Relaxed structures: Pnma Ca2Sn(100) on R-3m Ba2PCl(01-12)

3 cells of Ca2Sn(100) on 4 of Ba2PCl(01-12), with [001] along [2-1-10]; the film is strained by +4.6% and −2.5% in the plane and −2.0% along its normal. The learned potential PET-MAD placed the film on the substrate, for up to three pairs of terminations. DFT then relaxed up to 6 Å on each side of the interface, with the rest of the substrate held and the rest of the film rigid, and the same atoms of each slab alone.

The interface (48 Ba, 72 Ca, 24 Cl, 24 P and 36 Sn atoms), relaxed in r2SCAN+rVV10:
204
Lattice="9.2891 0 0 0 15.8216 0 0 0 60.48" pbc="T T F"
Ba 0.003 2.536 7.359
Ba 4.647 2.536 7.359
Ba 0.003 10.447 7.359
Ba 4.647 10.447 7.359
P 2.322 1.326 8.793
P 6.967 1.326 8.793
P 2.322 9.237 8.793
P 6.967 9.237 8.793
Cl 4.643 5.076 9.053
Cl 9.287 5.076 9.053
Cl 4.643 12.987 9.053
Cl 9.287 12.987 9.053
Ba 0.004 0.014 10.592
Ba 4.648 0.014 10.592
Ba 0.004 7.925 10.592
Ba 4.648 7.925 10.592
Ba 2.324 3.689 10.911
Ba 6.969 3.689 10.911
Ba 2.324 11.6 10.911
Ba 6.969 11.6 10.911
P 0 2.457 12.656
P 4.645 2.457 12.656
Cl 2.322 6.412 12.656
Cl 6.967 6.412 12.656
P 0 10.368 12.656
P 4.645 10.368 12.656
Cl 2.322 14.323 12.656
Cl 6.967 14.323 12.656
Ba 2.322 1.327 14.489
Ba 6.967 1.327 14.489
Ba 2.322 9.237 14.489
Ba 6.967 9.237 14.489
Ba 0 4.951 14.608
Ba 4.645 4.951 14.608
Ba 0 12.862 14.608
Ba 4.645 12.862 14.608
P 2.322 3.821 16.44
P 6.967 3.821 16.44
Cl 0 7.776 16.44
Cl 4.645 7.776 16.44
P 2.322 11.731 16.44
P 6.967 11.731 16.44
Cl 0 15.687 16.44
Cl 4.645 15.687 16.44
Ba 0 2.69 18.273
Ba 4.645 2.69 18.273
Ba 0 10.601 18.273
Ba 4.645 10.601 18.273
Ba 2.322 6.314 18.392
Ba 6.967 6.314 18.392
Ba 2.322 14.225 18.392
Ba 6.967 14.225 18.392
Cl 2.322 1.228 20.225
Cl 6.967 1.228 20.225
P 0 5.184 20.225
P 4.645 5.184 20.225
Cl 2.322 9.139 20.225
Cl 6.967 9.139 20.225
P 0 13.095 20.225
P 4.645 13.095 20.225
Ba 2.322 4.053 22.057
Ba 6.967 4.053 22.057
Ba 2.322 11.964 22.057
Ba 6.967 11.964 22.057
Ba 0 7.678 22.176
Ba 4.645 7.678 22.176
Ba 0 15.589 22.176
Ba 4.645 15.589 22.176
P 2.339 6.54 23.979
Cl 0.001 10.433 23.971
Cl 4.691 10.398 23.95
P 2.304 14.489 23.958
P 6.973 14.527 23.991
Cl 4.662 2.549 24.11
Cl 9.251 2.577 24.116
P 6.959 6.511 24.112
Ba 0.135 5.413 25.717
Ba 4.67 13.19 25.671
Ba 4.578 5.313 25.838
Ba 9.243 13.262 25.754
Ba 7.024 9.086 26.048
Ba 2.288 1.002 26.092
Ba 2.464 8.932 26.063
Ba 6.931 0.993 26.207
Cl 2.32 11.696 27.067
Cl 6.94 11.866 27.436
Cl 2.157 3.896 27.547
P 4.549 15.401 27.838
P 0.106 8.015 27.908
P 4.78 7.779 27.974
P 0.061 15.614 28.026
Cl 5.812 3.407 28.279
Ba 7.256 6.19 28.805
Ba 2.233 13.668 29.299
Ba 2.327 6.528 29.582
Ba 6.948 14.229 29.672
Ca 4.388 1.335 29.84
Ca 5.259 9.383 30.35
Ca 0.611 1.263 30.376
Ca 9.101 9.456 30.521
Ca 5.779 4.139 31.031
Sn 7.169 11.651 31.947
Sn 2.809 3.871 32.029
Sn 7.248 1.607 32.135
Sn 7.21 6.793 32.145
Sn 2.581 9.405 32.184
Sn 2.531 14.854 32.358
Ca 9.067 4.236 32.674
Ca 4.181 12.116 32.832
Ca 4.146 6.779 33.006
Ca 4.289 1.361 33.167
Ca 0.567 12.023 33.602
Ca 0.541 7.452 33.845
Ca 6.711 14.503 33.947
Ca 0.635 1.09 34.029
Ca 6.484 9.444 34.164
Ca 6.2 4.122 34.579
Ca 2.739 4.135 35.373
Ca 2.858 9.484 35.463
Ca 2.877 14.628 35.505
Sn 4.43 1.499 36.148
Sn 9.078 4.134 36.144
Sn 4.43 6.773 36.148
Sn 9.078 9.408 36.144
Sn 4.43 12.046 36.148
Sn 9.078 14.682 36.144
Ca 7.463 1.501 36.81
Ca 7.463 6.775 36.81
Ca 7.463 12.049 36.81
Ca 1.731 1.519 37.946
Ca 1.731 6.792 37.946
Ca 1.731 12.066 37.946
Ca 5.282 4.122 38.227
Ca 5.282 9.396 38.227
Ca 5.282 14.67 38.227
Ca 8.842 4.141 39.358
Ca 8.842 9.415 39.358
Ca 8.842 14.689 39.358
Sn 7.231 1.504 40.019
Sn 2.587 4.143 40.026
Sn 7.231 6.778 40.019
Sn 2.587 9.417 40.026
Sn 7.231 12.052 40.019
Sn 2.587 14.691 40.026
Ca 4.199 1.504 40.683
Ca 4.199 6.777 40.683
Ca 4.199 12.051 40.683
Ca 0.639 1.487 41.817
Ca 0.639 6.761 41.817
Ca 0.639 12.035 41.817
Ca 6.374 4.155 42.098
Ca 6.374 9.429 42.098
Ca 6.374 14.703 42.098
Ca 2.821 4.138 43.234
Ca 2.821 9.412 43.234
Ca 2.821 14.686 43.234
Sn 4.43 1.499 43.898
Sn 9.078 4.134 43.895
Sn 4.43 6.773 43.898
Sn 9.078 9.408 43.895
Sn 4.43 12.046 43.898
Sn 9.078 14.682 43.895
Ca 7.463 1.501 44.561
Ca 7.463 6.775 44.561
Ca 7.463 12.049 44.561
Ca 1.731 1.519 45.697
Ca 1.731 6.792 45.697
Ca 1.731 12.066 45.697
Ca 5.282 4.122 45.978
Ca 5.282 9.396 45.978
Ca 5.282 14.67 45.978
Ca 8.842 4.141 47.109
Ca 8.842 9.415 47.109
Ca 8.842 14.689 47.109
Sn 7.231 1.504 47.77
Sn 2.587 4.143 47.777
Sn 7.231 6.778 47.77
Sn 2.587 9.417 47.777
Sn 7.231 12.052 47.77
Sn 2.587 14.691 47.777
Ca 4.2 1.501 48.365
Ca 4.2 6.775 48.365
Ca 4.2 12.048 48.365
Ca 0.658 1.507 49.574
Ca 0.658 6.781 49.574
Ca 0.658 12.055 49.574
Ca 6.365 4.145 49.961
Ca 6.365 9.419 49.961
Ca 6.365 14.692 49.961
Ca 2.909 4.143 50.934
Ca 2.909 9.416 50.934
Ca 2.909 14.69 50.934
Sn 4.383 1.505 51.501
Sn 4.383 6.779 51.501
Sn 4.383 12.053 51.501
Sn 9.16 4.147 51.978
Sn 9.16 9.421 51.978
Sn 9.16 14.695 51.978
Ca 7.26 1.51 52.476
Ca 7.26 6.783 52.476
Ca 7.26 12.057 52.476
Ca 1.67 1.505 53.137
Ca 1.67 6.779 53.137
Ca 1.67 12.053 53.137

The strained slab of Pnma Ca2Sn(100) alone (72 Ca and 36 Sn atoms), relaxed in r2SCAN+rVV10:
108
Lattice="9.2891 0 0 0 15.8216 0 0 0 35.84" pbc="T T F"
Ca 5.353 4.141 6.741
Ca 5.351 9.416 6.742
Ca 5.352 14.691 6.742
Ca 9.058 4.136 7.395
Ca 9.061 9.41 7.381
Ca 9.061 14.683 7.384
Sn 7.162 1.502 7.893
Sn 7.161 6.777 7.897
Sn 7.162 12.049 7.892
Sn 2.645 4.141 8.377
Sn 2.642 9.415 8.379
Sn 2.643 14.69 8.377
Ca 4.122 1.503 8.949
Ca 4.119 6.777 8.947
Ca 4.12 12.051 8.948
Ca 0.66 1.498 9.912
Ca 0.658 6.779 9.913
Ca 0.657 12.046 9.91
Ca 6.375 4.139 10.298
Ca 6.38 9.407 10.294
Ca 6.38 14.684 10.294
Ca 2.831 4.141 11.512
Ca 2.833 9.415 11.513
Ca 2.832 14.688 11.511
Sn 4.443 1.5 12.109
Sn 9.091 4.135 12.105
Sn 4.443 6.773 12.109
Sn 9.091 9.409 12.105
Sn 4.443 12.047 12.109
Sn 9.091 14.683 12.105
Ca 7.476 1.502 12.771
Ca 7.476 6.776 12.771
Ca 7.476 12.05 12.771
Ca 1.744 1.519 13.907
Ca 1.744 6.793 13.907
Ca 1.744 12.067 13.907
Ca 5.295 4.123 14.189
Ca 5.295 9.397 14.189
Ca 5.295 14.671 14.189
Ca 8.855 4.142 15.319
Ca 8.855 9.416 15.319
Ca 8.855 14.69 15.319
Sn 7.244 1.505 15.98
Sn 2.6 4.144 15.987
Sn 7.244 6.779 15.98
Sn 2.6 9.418 15.987
Sn 7.244 12.053 15.98
Sn 2.6 14.691 15.987
Ca 4.212 1.504 16.645
Ca 4.212 6.778 16.645
Ca 4.212 12.052 16.645
Ca 0.652 1.488 17.778
Ca 0.652 6.762 17.778
Ca 0.652 12.036 17.778
Ca 6.387 4.156 18.06
Ca 6.387 9.43 18.06
Ca 6.387 14.704 18.06
Ca 2.834 4.139 19.196
Ca 2.834 9.413 19.196
Ca 2.834 14.687 19.196
Sn 4.443 1.5 19.86
Sn 9.091 4.135 19.856
Sn 4.443 6.773 19.86
Sn 9.091 9.409 19.856
Sn 4.443 12.047 19.86
Sn 9.091 14.683 19.856
Ca 7.476 1.502 20.522
Ca 7.476 6.776 20.522
Ca 7.476 12.05 20.522
Ca 1.744 1.519 21.658
Ca 1.744 6.793 21.658
Ca 1.744 12.067 21.658
Ca 5.295 4.123 21.94
Ca 5.295 9.397 21.94
Ca 5.295 14.671 21.94
Ca 8.855 4.142 23.07
Ca 8.855 9.416 23.07
Ca 8.855 14.69 23.07
Sn 7.244 1.505 23.731
Sn 2.6 4.144 23.738
Sn 7.244 6.779 23.731
Sn 2.6 9.418 23.738
Sn 7.244 12.053 23.731
Sn 2.6 14.691 23.738
Ca 4.213 1.502 24.326
Ca 4.213 6.775 24.326
Ca 4.213 12.049 24.326
Ca 0.671 1.508 25.535
Ca 0.671 6.782 25.535
Ca 0.671 12.056 25.535
Ca 6.378 4.146 25.923
Ca 6.378 9.419 25.923
Ca 6.378 14.693 25.923
Ca 2.922 4.143 26.896
Ca 2.922 9.417 26.896
Ca 2.922 14.691 26.896
Sn 4.396 1.506 27.462
Sn 4.396 6.78 27.462
Sn 4.396 12.054 27.462
Sn 9.173 4.148 27.939
Sn 9.173 9.422 27.939
Sn 9.173 14.696 27.939
Ca 7.273 1.51 28.437
Ca 7.273 6.784 28.437
Ca 7.273 12.058 28.437
Ca 1.683 1.506 29.099
Ca 1.683 6.78 29.099
Ca 1.683 12.054 29.099
